Relaxed structures from a DFT study of these cases:
- a Ge dangling bond (backed by two Ge and one O) with added F near the interface of GeO2 on Ge(001)
- a Ge dangling bond (backed by two Ge and one O) near the interface of GeO2 on Ge(001)

They can include metastable forms and reference structures, such as a clean host or a free molecule. Learned potentials proposed many of the starting structures, and made any amorphous part.

A periodic cell (FGe124H6O63, net moment 1 μB), relaxed in r2SCAN:
194
Lattice="11.3532 0 0 0 11.3532 0 0.4811 -0.3806 28.5721" pbc="T T T"
H 4.347 9.27 0.042
O 5.01 4.815 0.091
O 5.785 0.559 0.582
O 3.162 2.817 0.808
O 8.576 8.221 0.774
H 11.142 5.419 1.004
Ge 7.21 1.364 1.297
Ge 2.028 7.43 1.271
Ge 9.759 9.466 1.296
Ge 1.967 1.645 1.429
Ge 4.281 4.019 1.496
Ge 10.176 4.353 1.515
Ge 3.861 9.162 1.469
Ge 7.451 7.103 1.644
Ge 0.194 8.389 2.646
Ge 8.604 11.186 2.636
Ge 0.176 2.746 2.742
Ge 2.944 5.628 2.732
Ge 3.052 11.171 2.694
Ge 5.917 2.782 2.819
Ge 5.734 8.351 2.839
Ge 8.742 5.589 3.017
Ge 4.491 1.249 4.141
Ge 10.073 1.256 4.072
Ge 1.522 9.871 4.136
Ge 1.55 4.192 4.173
Ge 7.187 9.853 4.15
Ge 7.26 4.16 4.303
Ge 4.4 6.902 4.257
Ge 10.218 7.04 4.255
Ge 3.017 2.719 5.519
Ge 8.716 2.682 5.59
Ge 2.962 8.412 5.571
Ge 8.677 8.455 5.562
Ge 0.111 11.249 5.581
Ge 5.855 11.244 5.647
Ge 5.815 5.544 5.7
Ge 0.207 5.578 5.678
Ge 1.576 1.316 6.953
Ge 7.287 1.302 7.035
Ge 4.396 4.095 7.04
Ge 10.104 4.138 7.016
Ge 7.283 7.014 6.998
Ge 4.396 9.817 7.001
Ge 10.065 9.845 7.038
Ge 1.612 6.997 7.07
Ge 2.992 -0.089 8.401
Ge 0.187 2.724 8.422
Ge 5.847 2.708 8.437
Ge 8.666 5.565 8.417
Ge 5.844 8.411 8.424
Ge 8.676 -0.101 8.502
Ge 3.017 5.553 8.488
Ge 0.146 8.408 8.452
Ge 7.248 4.16 9.85
Ge 10.075 6.972 9.847
Ge 1.593 9.836 9.817
Ge 4.409 1.308 9.857
Ge 10.146 1.317 9.877
Ge 1.565 4.131 9.886
Ge 4.452 7.001 9.873
Ge 7.239 9.807 9.889
Ge 0.201 -0.138 11.283
Ge 2.993 2.715 11.313
F 5.834 2.741 11.273
Ge 8.733 2.781 11.253
Ge 5.85 5.579 11.301
Ge 11.498 5.57 11.287
Ge 3.009 8.435 11.265
Ge 8.676 8.388 11.305
Ge 5.779 11.201 11.292
Ge 7.171 1.419 12.542
Ge 1.595 6.999 12.64
Ge 1.617 1.251 12.723
Ge 4.435 4.145 12.726
Ge 10.119 4.154 12.74
Ge 7.234 6.986 12.728
Ge 10.135 9.804 12.689
Ge 4.385 9.815 12.769
Ge 8.621 -0.029 13.874
Ge 11.572 2.685 14.111
Ge 2.978 5.6 14.097
Ge 11.589 8.374 14.133
Ge 5.853 2.72 14.185
Ge 8.674 5.593 14.164
Ge 5.784 8.368 14.18
Ge 3 -0.116 14.284
Ge 7.321 9.872 15.319
Ge 10.057 1.237 15.371
Ge 1.625 4.136 15.5
Ge 7.257 4.17 15.587
Ge 4.258 7.026 15.635
Ge 10.171 6.96 15.564
Ge 4.521 1.267 15.676
Ge 1.557 9.774 15.728
Ge 9.161 8.943 16.588
Ge 10.886 10.768 16.736
Ge 8.95 2.877 16.799
Ge 6.033 -0.224 16.918
Ge 3.325 3.045 16.939
Ge 11.348 5.265 16.911
Ge 5.636 5.466 16.909
O 10.117 4.072 17.341
Ge 2.951 8.407 17.304
O 4.493 4.253 17.546
H 6.912 0.62 17.838
O 6.377 6.443 18.204
O 8.407 8.811 18.202
O 8.465 2.149 18.347
H 0.58 5.641 18.253
O 10.81 0.159 18.361
O 2.507 2.483 18.408
Ge 4.708 9.727 18.404
O 2.099 7.436 18.602
O 3.961 11.095 19.253
O 10.686 7.497 19.368
O 6.741 3.903 19.57
Ge 9.202 8.398 19.698
O 5.508 8.751 19.665
O 1.113 9.747 19.708
Ge 8.248 3.019 19.838
Ge 6.359 7.227 19.773
Ge 0.968 8.008 19.825
Ge 11.077 10.796 19.923
Ge 2.607 2.969 20.082
O 9.633 4.011 20.191
O 3.85 4.169 20.312
O 1.128 3.781 20.495
O 7.961 7.467 20.481
O 9.717 9.854 20.535
Ge 5.512 4.41 20.733
Ge 3.969 0.233 20.916
O 11.489 0.748 20.969
O 5.645 6.137 20.96
O 2.856 1.56 21.079
O 8.044 1.91 21.171
O 5.598 0.704 21.345
Ge 10.956 3.904 21.324
O 1.266 7.587 21.495
O 3.5 10.225 21.891
Ge 6.575 1.917 22.124
O 10.88 5.441 22.103
O 5.89 3.531 22.2
O 10.686 2.758 22.607
O 5.692 8.418 22.58
Ge 11.227 1.102 22.659
Ge 0.432 6.737 22.793
O 10.04 -0.004 23.245
Ge 4.422 9.498 23.177
O 3.407 2.827 23.595
O 10.458 7.576 23.622
O 1.277 0.973 23.696
O 7.715 6.43 23.705
O 6.986 1.526 23.756
Ge 6.123 7.18 23.773
O 1.709 6.25 23.892
H 3.928 3.538 23.99
O 4.681 6.142 23.961
O 3.227 8.625 24.105
O 5.018 10.828 24.148
Ge 3.193 6.936 24.549
Ge 2.105 2.231 24.587
Ge 9.249 6.735 24.607
O 7.918 10.35 24.629
Ge 6.556 0.096 24.652
Ge 9.517 -0.279 24.897
O 1.006 3.552 24.878
O 10.052 5.254 25.096
O 6.033 8.239 25.181
O 10.479 9.782 25.547
H 9.496 0.97 25.752
O 2.814 1.515 26.016
Ge 11.245 4.312 25.969
O 8.744 7.632 26.038
O 6.411 0.674 26.298
O 3.095 6.705 26.282
Ge 7.098 8.014 26.533
O 1.703 10.184 26.461
O 10.385 3.004 26.774
O 0.455 7.725 26.888
Ge 11.528 9.443 26.872
Ge 2.655 0.147 27.071
O 0.86 5.104 27.205
O 6.391 6.606 27.279
Ge 1.736 6.628 27.415
O 6.915 9.455 27.51
O 4.192 10.761 27.47
O 8.121 4.35 27.628
Ge 5.932 10.929 27.557
Ge 9.355 3.222 28.191
Ge 6.952 5.403 28.426
O 10.812 9.913 28.404
O 1.772 0.646 28.496
O 8.597 1.65 28.494

A periodic cell (FGe124H6O63, net moment 1 μB), relaxed in r2SCAN:
194
Lattice="11.3532 0 0 0 11.3532 0 0.4811 -0.3806 28.5721" pbc="T T T"
H 4.354 9.288 0.034
O 5.025 4.855 0.091
O 5.785 0.592 0.584
O 3.171 2.871 0.774
O 8.593 8.268 0.757
H 11.134 5.456 0.984
Ge 7.207 1.415 1.289
Ge 2.028 7.468 1.268
Ge 9.771 9.512 1.29
Ge 1.984 1.696 1.409
Ge 4.282 4.064 1.489
Ge 10.174 4.389 1.505
Ge 3.863 9.193 1.46
Ge 7.468 7.156 1.639
Ge 0.199 8.434 2.637
Ge 8.613 11.244 2.607
Ge 0.176 2.776 2.714
Ge 2.938 5.665 2.721
Ge 3.053 11.212 2.668
Ge 5.91 2.825 2.814
Ge 5.741 8.39 2.827
Ge 8.746 5.631 3.004
Ge 4.488 1.283 4.137
Ge 10.082 1.293 4.064
Ge 1.53 9.921 4.122
Ge 7.187 9.928 4.116
Ge 1.53 4.227 4.157
Ge 4.396 6.943 4.24
Ge 10.226 7.078 4.245
Ge 7.261 4.206 4.293
Ge 2.982 2.737 5.48
Ge 2.957 8.447 5.549
Ge 8.687 8.539 5.489
Ge 0.113 -0.074 5.571
Ge 5.858 -0.067 5.646
Ge 8.707 2.717 5.569
Ge 0.197 5.602 5.676
Ge 5.8 5.577 5.675
Ge 7.244 7.149 6.893
Ge 7.311 1.338 7.048
Ge 1.55 1.364 6.963
Ge 4.342 4.126 6.993
Ge 10.079 4.157 7.024
Ge 4.392 9.853 6.994
Ge 10.07 9.869 7.029
Ge 1.614 7.028 7.053
Ge 8.645 5.733 8.265
Ge 2.961 -0.083 8.381
Ge 5.754 2.691 8.376
Ge 5.824 8.446 8.419
Ge 11.488 8.401 8.432
Ge 8.675 -0.102 8.5
Ge 0.16 2.748 8.461
Ge 2.99 5.564 8.461
Ge 6.938 4.497 9.496
Ge 1.636 9.774 9.816
Ge 10.261 1.167 9.902
Ge 4.378 1.29 9.854
Ge 1.59 4.136 9.899
Ge 4.449 6.98 9.862
Ge 10.063 6.969 9.858
Ge 7.248 9.817 9.894
F 8.444 3.566 10.23
Ge 3.002 2.691 11.31
Ge 11.483 5.529 11.277
Ge 3.029 8.395 11.273
Ge 8.666 8.376 11.293
Ge 0.295 11.113 11.32
Ge 5.758 11.195 11.266
Ge 5.814 5.567 11.351
Ge 9.055 2.404 11.616
Ge 7.143 1.333 12.626
Ge 7.282 6.949 12.745
Ge 1.574 6.975 12.651
Ge 10.142 9.76 12.705
Ge 1.668 1.212 12.76
Ge 4.405 4.112 12.757
Ge 4.396 9.792 12.791
Ge 10.227 4.134 12.88
Ge 8.627 -0.094 13.916
Ge 2.959 5.571 14.104
Ge 0.302 2.623 14.189
Ge 5.838 2.705 14.191
Ge 8.689 5.551 14.196
Ge 5.79 8.311 14.164
Ge 11.586 8.34 14.166
Ge 3.01 -0.176 14.315
Ge 7.317 9.796 15.345
Ge 10.072 1.19 15.399
Ge 1.678 4.096 15.568
Ge 7.271 4.132 15.607
Ge 10.192 6.91 15.604
Ge 4.27 6.98 15.647
Ge 4.534 1.218 15.694
Ge 1.566 9.725 15.776
Ge 9.169 8.889 16.609
Ge 8.952 2.822 16.808
Ge 10.887 10.709 16.756
Ge 11.361 5.214 16.941
Ge 5.647 5.426 16.918
Ge 6.042 11.074 16.929
Ge 3.373 3.001 16.969
O 10.132 4.008 17.342
Ge 2.937 8.331 17.322
O 4.539 4.201 17.591
H 6.941 0.553 17.841
O 6.388 6.429 18.193
O 8.406 8.782 18.219
H 0.566 5.594 18.292
O 10.774 0.124 18.368
O 8.456 2.119 18.361
O 2.534 2.434 18.422
Ge 4.693 9.681 18.401
O 2.106 7.383 18.655
O 3.952 11.059 19.242
O 10.684 7.465 19.39
O 6.743 3.892 19.573
Ge 9.2 8.365 19.718
O 5.514 8.727 19.664
O 1.098 9.722 19.694
Ge 8.249 3.007 19.843
Ge 6.358 7.201 19.77
Ge 0.964 7.984 19.851
Ge 11.063 10.77 19.931
Ge 2.605 2.936 20.093
O 9.629 4.009 20.19
O 3.839 4.143 20.328
O 1.116 3.744 20.472
O 7.956 7.432 20.492
O 9.712 9.822 20.555
Ge 5.505 4.388 20.731
Ge 3.971 0.206 20.903
O 5.627 6.116 20.948
O 11.48 0.725 20.97
O 2.849 1.524 21.084
O 8.05 1.898 21.175
O 5.599 0.696 21.316
Ge 10.956 3.897 21.319
O 1.26 7.606 21.53
O 3.507 10.2 21.881
Ge 6.573 1.898 22.116
O 10.9 5.437 22.092
O 5.89 3.513 22.198
O 10.683 2.752 22.6
O 5.691 8.4 22.58
Ge 11.218 1.094 22.657
Ge 0.429 6.734 22.812
O 10.024 -0.001 23.246
Ge 4.424 9.486 23.175
O 3.384 2.843 23.562
O 10.445 7.575 23.619
O 1.267 0.971 23.696
O 6.988 1.511 23.746
O 7.709 6.423 23.721
Ge 6.121 7.177 23.787
O 1.702 6.249 23.918
H 3.918 3.541 23.962
O 4.679 6.139 23.977
O 3.226 8.623 24.106
O 5.019 10.827 24.13
Ge 2.101 2.236 24.573
Ge 9.243 6.741 24.617
Ge 3.192 6.937 24.561
O 7.917 10.346 24.644
Ge 6.553 0.091 24.652
Ge 9.514 -0.275 24.903
O 1.001 3.553 24.874
O 10.059 5.265 25.094
O 6.032 8.256 25.179
O 10.489 9.791 25.54
H 9.492 0.974 25.758
O 2.834 1.525 25.991
Ge 11.252 4.325 25.969
O 8.743 7.649 26.042
O 6.4 0.693 26.288
O 3.103 6.722 26.295
Ge 7.1 8.046 26.533
O 1.713 10.204 26.457
O 10.385 3.025 26.775
O 0.461 7.744 26.887
Ge 11.54 9.463 26.868
Ge 2.662 0.171 27.063
O 0.87 5.119 27.199
O 6.385 6.648 27.288
Ge 1.739 6.647 27.421
O 6.924 9.489 27.506
O 4.194 10.783 27.474
O 8.135 4.411 27.616
Ge 5.933 10.958 27.561
Ge 9.35 3.263 28.184
Ge 6.962 5.449 28.43
O 10.83 9.951 28.396
O 1.78 0.693 28.481
O 8.569 1.701 28.471

A periodic cell (FGe124H6O63, charge -1), relaxed in r2SCAN:
194
Lattice="11.3532 0 0 0 11.3532 0 0.4811 -0.3806 28.5721" pbc="T T T"
H 4.341 9.274 0.05
O 5.007 4.822 0.095
O 5.787 0.565 0.583
O 3.164 2.823 0.804
O 8.575 8.225 0.774
H 11.14 5.419 1.002
Ge 7.212 1.365 1.314
Ge 2.029 7.436 1.291
Ge 9.758 9.468 1.308
Ge 1.972 1.651 1.438
Ge 4.28 4.024 1.504
Ge 10.181 4.354 1.529
Ge 3.862 9.167 1.48
Ge 7.451 7.109 1.655
Ge 8.604 11.184 2.649
Ge 2.945 5.627 2.743
Ge 0.189 8.396 2.658
Ge 3.054 11.178 2.699
Ge 0.182 2.746 2.752
Ge 5.915 2.787 2.827
Ge 5.732 8.352 2.85
Ge 8.741 5.592 3.02
Ge 10.076 1.258 4.085
Ge 1.524 9.882 4.144
Ge 4.492 1.248 4.154
Ge 1.55 4.195 4.191
Ge 7.186 9.851 4.168
Ge 7.263 4.163 4.313
Ge 4.395 6.906 4.272
Ge 10.212 7.041 4.266
Ge 3.026 2.723 5.523
Ge 8.709 2.677 5.596
Ge 2.952 8.418 5.574
Ge 8.673 8.45 5.575
Ge 0.116 11.255 5.594
Ge 5.811 5.537 5.704
Ge 0.206 5.589 5.684
Ge 5.864 11.253 5.656
Ge 1.576 1.333 6.974
Ge 10.105 4.134 7.018
Ge 7.266 7.017 7.019
Ge 4.402 9.817 7.003
Ge 10.068 9.842 7.048
Ge 7.285 1.312 7.063
Ge 4.395 4.095 7.054
Ge 1.616 6.999 7.081
Ge 2.979 -0.111 8.396
Ge 0.169 2.729 8.441
Ge 8.684 5.575 8.412
Ge 0.146 8.406 8.443
Ge 5.838 8.427 8.444
Ge 8.679 -0.102 8.49
Ge 5.839 2.714 8.476
Ge 3.019 5.551 8.497
Ge 4.395 1.264 9.848
Ge 7.288 4.171 9.84
Ge 1.578 9.833 9.835
Ge 10.129 1.306 9.887
Ge 1.551 4.138 9.893
F 4.413 4.133 9.928
Ge 4.448 7.009 9.883
Ge 10.072 6.986 9.863
Ge 7.25 9.826 9.898
Ge 8.719 2.788 11.247
Ge 0.205 -0.123 11.29
Ge 5.775 -0.135 11.286
Ge 3.054 2.747 11.277
Ge 5.826 5.521 11.277
Ge 11.478 5.562 11.283
Ge 8.66 8.387 11.31
Ge 3.021 8.45 11.261
Ge 7.196 1.399 12.57
Ge 1.595 6.999 12.633
Ge 1.651 1.27 12.706
Ge 7.223 6.952 12.715
Ge 10.131 9.809 12.679
Ge 4.428 4.152 12.781
Ge 10.103 4.157 12.76
Ge 4.384 9.83 12.788
Ge 8.624 -0.032 13.88
Ge 11.578 2.672 14.083
Ge 2.966 5.602 14.107
Ge 11.586 8.378 14.123
Ge 5.857 2.719 14.171
Ge 8.675 5.608 14.165
Ge 5.792 8.36 14.154
Ge 2.986 -0.114 14.28
Ge 7.32 9.862 15.313
Ge 10.063 1.245 15.37
Ge 1.623 4.112 15.5
Ge 7.27 4.167 15.582
Ge 4.276 7.021 15.632
Ge 10.186 6.956 15.568
Ge 4.524 1.254 15.667
Ge 1.559 9.767 15.728
Ge 9.17 8.939 16.571
Ge 10.891 10.76 16.719
Ge 8.959 2.88 16.792
Ge 3.337 3.034 16.922
Ge 11.358 5.257 16.902
Ge 5.639 5.454 16.892
Ge 6.037 11.122 16.908
Ge 2.954 8.398 17.288
O 10.117 4.078 17.357
O 4.491 4.25 17.546
H 6.913 0.613 17.832
H 0.596 5.639 18.24
O 6.39 6.422 18.197
O 8.408 8.821 18.188
O 10.807 0.156 18.348
O 8.476 2.145 18.344
O 2.519 2.471 18.398
Ge 4.709 9.717 18.386
O 2.111 7.434 18.608
O 3.962 11.082 19.248
O 10.687 7.497 19.364
O 6.734 3.885 19.564
Ge 9.201 8.4 19.681
O 5.507 8.74 19.654
O 1.114 9.746 19.71
Ge 8.249 3.013 19.829
Ge 6.362 7.219 19.755
Ge 0.971 8.007 19.816
Ge 11.075 10.795 19.907
Ge 2.609 2.96 20.067
O 9.619 4.019 20.203
O 3.842 4.169 20.319
O 1.122 3.761 20.481
O 7.963 7.468 20.467
O 9.716 9.853 20.525
Ge 5.509 4.405 20.723
Ge 3.972 0.225 20.906
O 11.489 0.743 20.96
O 5.652 6.131 20.95
O 2.864 1.556 21.072
O 8.045 1.905 21.166
O 5.6 0.694 21.345
Ge 10.956 3.898 21.318
O 1.265 7.586 21.49
O 3.502 10.224 21.893
Ge 6.575 1.912 22.116
O 10.893 5.43 22.108
O 5.887 3.525 22.192
Ge 11.231 1.095 22.649
O 10.687 2.75 22.601
O 5.694 8.416 22.582
Ge 0.438 6.735 22.789
O 10.05 -0.012 23.242
Ge 4.426 9.499 23.177
O 3.399 2.835 23.595
O 10.46 7.571 23.618
O 1.281 0.972 23.689
O 7.717 6.429 23.708
O 6.987 1.525 23.751
Ge 6.126 7.181 23.778
O 1.715 6.251 23.89
H 3.918 3.546 23.991
O 4.683 6.145 23.966
O 3.231 8.627 24.107
O 5.026 10.828 24.145
Ge 2.1 2.231 24.588
Ge 9.253 6.735 24.609
Ge 3.195 6.939 24.555
O 7.925 10.351 24.623
Ge 6.562 0.096 24.652
Ge 9.525 -0.28 24.896
O 0.994 3.545 24.881
O 10.052 5.253 25.101
O 6.04 8.242 25.183
O 10.484 9.782 25.55
H 9.503 0.974 25.744
O 2.814 1.515 26.013
Ge 11.243 4.313 25.98
O 8.749 7.639 26.035
O 6.421 0.674 26.297
O 3.098 6.707 26.286
Ge 7.104 8.014 26.539
O 1.702 10.193 26.463
O 10.383 3.008 26.785
O 0.466 7.727 26.88
Ge 11.532 9.444 26.88
Ge 2.659 0.151 27.078
O 0.868 5.107 27.203
O 6.401 6.6 27.274
Ge 1.743 6.633 27.431
O 6.922 9.459 27.508
O 4.199 10.762 27.453
O 8.121 4.349 27.641
Ge 5.938 10.933 27.561
Ge 9.357 3.222 28.21
Ge 6.953 5.405 28.44
O 10.812 9.911 28.408
O 1.778 0.652 28.5
O 8.6 1.648 28.505

A periodic cell (FGe124H6O63, charge -1), relaxed in r2SCAN:
194
Lattice="11.3532 0 0 0 11.3532 0 0.4811 -0.3806 28.5721" pbc="T T T"
H 4.344 9.273 0.045
O 5.005 4.826 0.102
O 5.783 0.566 0.58
O 3.163 2.823 0.81
O 8.579 8.227 0.772
H 11.135 5.415 1.002
Ge 7.211 1.364 1.309
Ge 2.032 7.435 1.289
Ge 9.763 9.467 1.312
Ge 1.969 1.649 1.436
Ge 4.28 4.023 1.511
Ge 10.177 4.349 1.528
Ge 3.865 9.166 1.476
Ge 7.456 7.111 1.653
Ge 8.603 11.185 2.645
Ge 2.943 5.628 2.748
Ge 0.194 8.39 2.66
Ge 3.051 11.175 2.694
Ge 0.18 2.744 2.751
Ge 5.916 2.784 2.827
Ge 5.735 8.352 2.847
Ge 8.74 5.591 3.019
Ge 10.077 1.254 4.083
Ge 1.529 9.876 4.145
Ge 4.482 1.252 4.151
Ge 1.546 4.192 4.191
Ge 7.189 9.849 4.165
Ge 7.257 4.169 4.311
Ge 4.399 6.908 4.273
Ge 10.215 7.035 4.266
Ge 3.022 2.73 5.53
Ge 8.709 2.683 5.583
Ge 2.966 8.421 5.585
Ge 8.688 8.456 5.569
Ge 0.112 11.239 5.587
Ge 5.854 11.251 5.641
Ge 5.804 5.538 5.711
Ge 0.198 5.574 5.692
Ge 1.57 1.327 6.956
Ge 7.289 1.302 7.027
Ge 10.098 4.125 7.038
Ge 7.272 7.021 7
Ge 4.408 9.822 7.023
Ge 4.402 4.087 7.075
Ge 1.609 6.999 7.078
Ge 10.062 9.85 7.055
Ge 2.968 -0.094 8.399
Ge 0.194 2.723 8.443
Ge 8.668 5.587 8.413
Ge 0.145 8.407 8.442
Ge 5.844 8.402 8.445
Ge 8.661 -0.087 8.509
Ge 5.866 2.689 8.474
Ge 3.012 5.557 8.477
Ge 4.375 1.298 9.847
Ge 7.26 4.194 9.841
Ge 1.591 9.821 9.832
F 7.273 1.309 9.857
Ge 10.148 1.315 9.887
Ge 1.578 4.144 9.895
Ge 4.44 6.984 9.883
Ge 10.084 6.973 9.862
Ge 7.241 9.805 9.899
Ge 8.679 2.766 11.24
Ge 0.214 -0.128 11.276
Ge 5.793 -0.098 11.279
Ge 3.006 2.713 11.305
Ge 5.851 5.56 11.297
Ge 11.491 5.559 11.292
Ge 3.021 8.437 11.27
Ge 8.661 8.374 11.298
Ge 7.192 1.401 12.619
Ge 1.585 7.007 12.636
Ge 1.627 1.252 12.734
Ge 4.428 4.147 12.736
Ge 10.09 4.147 12.737
Ge 7.235 6.967 12.742
Ge 10.124 9.813 12.674
Ge 4.392 9.842 12.765
Ge 8.626 -0.036 13.901
Ge 11.567 2.689 14.086
Ge 2.966 5.6 14.08
Ge 11.576 8.386 14.123
Ge 5.846 2.727 14.18
Ge 8.686 5.596 14.166
Ge 5.774 8.369 14.154
Ge 2.995 -0.13 14.283
Ge 7.319 9.852 15.321
Ge 10.072 1.241 15.378
Ge 1.633 4.116 15.492
Ge 7.264 4.173 15.585
Ge 4.273 7.008 15.624
Ge 10.179 6.962 15.569
Ge 4.511 1.26 15.672
Ge 1.552 9.768 15.732
Ge 9.167 8.939 16.585
Ge 10.889 10.76 16.734
Ge 8.956 2.879 16.785
Ge 3.332 3.036 16.929
Ge 11.359 5.261 16.89
Ge 5.638 5.454 16.899
Ge 6.033 11.125 16.905
O 10.118 4.079 17.34
Ge 2.952 8.39 17.282
O 4.497 4.242 17.552
H 6.911 0.61 17.832
H 0.595 5.635 18.231
O 6.375 6.435 18.201
O 8.406 8.821 18.202
O 8.473 2.15 18.34
O 10.802 0.154 18.364
O 2.504 2.483 18.404
Ge 4.706 9.716 18.383
O 2.107 7.43 18.604
O 3.952 11.079 19.244
O 10.684 7.491 19.37
O 6.74 3.898 19.566
Ge 9.2 8.396 19.693
O 5.505 8.748 19.658
O 1.113 9.74 19.712
Ge 8.25 3.016 19.827
Ge 6.357 7.225 19.762
Ge 0.969 8.001 19.816
Ge 11.075 10.789 19.92
Ge 2.608 2.964 20.074
O 9.627 4.014 20.198
O 3.845 4.17 20.317
O 1.128 3.768 20.503
O 7.959 7.466 20.476
O 9.719 9.845 20.541
Ge 5.511 4.408 20.724
Ge 3.97 0.222 20.902
O 11.496 0.737 20.97
O 5.648 6.134 20.955
O 2.868 1.558 21.074
O 8.044 1.904 21.16
O 5.6 0.69 21.337
Ge 10.954 3.897 21.325
O 1.265 7.578 21.489
O 3.499 10.223 21.891
Ge 6.574 1.909 22.111
O 10.882 5.429 22.115
O 5.887 3.522 22.189
O 10.678 2.746 22.604
O 5.692 8.416 22.581
Ge 11.232 1.095 22.657
Ge 0.434 6.733 22.79
O 10.053 -0.016 23.25
Ge 4.422 9.497 23.175
O 3.399 2.844 23.593
O 10.459 7.574 23.619
O 1.285 0.977 23.692
O 6.986 1.521 23.745
O 7.716 6.429 23.705
Ge 6.124 7.18 23.775
O 1.712 6.249 23.89
H 3.92 3.554 23.989
O 4.681 6.143 23.961
O 3.228 8.624 24.105
O 5.021 10.827 24.143
Ge 6.559 0.095 24.649
Ge 2.104 2.237 24.589
Ge 9.25 6.735 24.608
Ge 3.193 6.936 24.553
O 7.921 10.349 24.621
Ge 9.52 -0.282 24.901
O 0.994 3.549 24.881
O 10.05 5.254 25.099
O 6.036 8.238 25.182
O 10.473 9.78 25.561
H 9.494 0.973 25.747
O 2.823 1.522 26.011
Ge 11.242 4.315 25.979
O 8.744 7.635 26.035
O 6.416 0.674 26.293
O 3.099 6.701 26.284
Ge 7.1 8.013 26.538
O 1.696 10.205 26.452
O 10.379 3.009 26.781
O 0.473 7.731 26.876
Ge 11.534 9.447 26.882
Ge 2.658 0.157 27.073
O 0.864 5.109 27.204
O 6.397 6.601 27.278
Ge 1.745 6.632 27.43
O 6.921 9.46 27.503
O 4.195 10.76 27.451
O 8.117 4.348 27.639
Ge 5.934 10.933 27.558
Ge 9.353 3.221 28.207
Ge 6.952 5.406 28.442
O 10.827 9.911 28.416
O 1.776 0.659 28.494
O 8.595 1.647 28.498
